Relaxed structures from a DFT study of the C54 TiSi2(001) / one sheet of graphene / C54 TiSi2(001) junction

They can include metastable forms and reference structures, such as a clean host or a free molecule. Learned potentials proposed many of the starting structures, and made any amorphous part.

The stack (8 C, 20 Si and 10 Ti atoms), relaxed in r2SCAN+rVV10 under constraints:
38
Lattice="4.8286 0 0 2.4028 4.1883 0 0 0 37" pbc="T T F"
Si 3.592 0.682 6.5
Ti 1.201 2.094 6.5
Si 3.639 3.506 6.5
Ti 0 0 8.62
Si 2.438 1.412 8.62
Si 4.794 2.776 8.62
Ti 2.414 0 10.746
Si 4.85 1.414 10.755
Si 2.382 2.774 10.755
Si 1.198 0.714 12.857
Ti 3.616 2.095 12.913
Si 6.033 3.475 12.857
Si 3.601 0.519 14.934
Si 3.635 3.67 14.935
Ti 1.202 2.094 15.016
C 5.422 1.745 17.933
C 1.805 2.448 17.933
C 0.601 0.352 18.011
C 3.011 1.746 17.986
C 4.217 2.446 17.987
C 6.626 3.841 18.011
C 3.018 0.354 18.064
C 4.209 3.839 18.064
Ti 2.409 0.004 20.982
Si 4.839 1.579 21.064
Si 2.378 2.616 21.063
Ti 4.824 0.003 23.084
Si 2.413 1.384 23.141
Si 4.809 2.811 23.141
Si 3.59 0.684 25.243
Si 3.632 3.512 25.243
Ti 6.025 2.098 25.252
Si 1.173 0.686 27.378
Ti 3.611 2.098 27.378
Si 6.049 3.51 27.378
Ti 2.41 0.004 29.498
Si 4.847 1.416 29.498
Si 2.375 2.78 29.498

The stack (8 C, 20 Si and 10 Ti atoms), relaxed in r2SCAN+rVV10 under constraints:
38
Lattice="4.8286 0 0 2.4028 4.1883 0 0 0 37" pbc="T T F"
Si 3.592 0.682 6.5
Ti 1.201 2.094 6.5
Si 3.639 3.506 6.5
Ti 0 0 8.62
Si 2.438 1.412 8.62
Si 4.794 2.776 8.62
Ti 4.806 4.187 10.745
Si 4.841 1.414 10.756
Si 2.372 2.772 10.754
Si 1.185 0.705 12.859
Ti 3.603 2.09 12.914
Si 6.02 3.471 12.853
Si 3.581 0.51 14.93
Si 3.605 3.665 14.945
Ti 6.004 2.095 15.01
C 2.384 1.617 17.998
C 4.794 1.617 17.989
C 3.588 2.318 18.037
C 6.003 2.32 17.972
C 5.998 3.717 18.031
C 2.389 0.229 18.08
C 4.799 0.229 18.069
C 3.583 3.714 18.097
Si 3.644 1.337 21.137
Si 6.022 2.369 21.119
Ti 3.629 3.939 21.056
Si 1.219 1.142 23.206
Si 3.616 2.564 23.213
Ti 6.032 3.944 23.151
Si 2.393 0.435 25.31
Ti 4.831 1.85 25.321
Si 2.436 3.266 25.311
Si 4.8 0.437 27.446
Ti 2.409 1.849 27.446
Si 4.847 3.261 27.446
Si 3.645 1.167 29.566
Si 6.001 2.532 29.566
Ti 3.61 3.943 29.566

One of the parted halves (8 C, 10 Si and 5 Ti atoms), relaxed in r2SCAN+rVV10 with the first 6 atoms held:
23
Lattice="4.8286 0 0 2.4028 4.1883 0 0 0 37" pbc="T T F"
Si 3.592 0.682 6.5
Ti 1.201 2.094 6.5
Si 3.639 3.506 6.5
Ti 0 0 8.62
Si 2.438 1.412 8.62
Si 4.794 2.776 8.62
Ti 2.414 0 10.743
Si 4.85 1.421 10.755
Si 2.381 2.767 10.755
Si 1.192 0.699 12.847
Si 6.039 3.488 12.846
Ti 3.615 2.094 12.935
Si 3.593 0.503 14.967
Ti 1.202 2.094 14.955
Si 3.642 3.684 14.97
C 0.567 0.284 18.434
C 2.981 0.285 18.441
C 2.977 1.68 18.429
C 5.39 1.681 18.416
C 1.769 2.38 18.414
C 4.182 2.38 18.429
C 4.178 3.775 18.44
C 6.592 3.776 18.432

One of the parted halves (10 Si and 5 Ti atoms), relaxed in r2SCAN+rVV10 with the first 6 atoms held:
15
Lattice="4.8286 0 0 2.4028 4.1883 0 0 0 37" pbc="T T F"
Si 1.173 0.686 27.378
Ti 3.611 2.098 27.378
Si 6.049 3.51 27.378
Ti 2.41 0.004 29.498
Si 4.847 1.416 29.498
Si 2.375 2.78 29.498
Si 4.841 1.59 21.018
Si 2.377 2.604 21.017
Ti 2.409 0.003 21.062
Ti 4.823 0.003 23.058
Si 2.421 1.402 23.155
Si 4.8 2.793 23.156
Si 3.589 0.673 25.243
Si 3.633 3.522 25.243
Ti 6.025 2.098 25.258
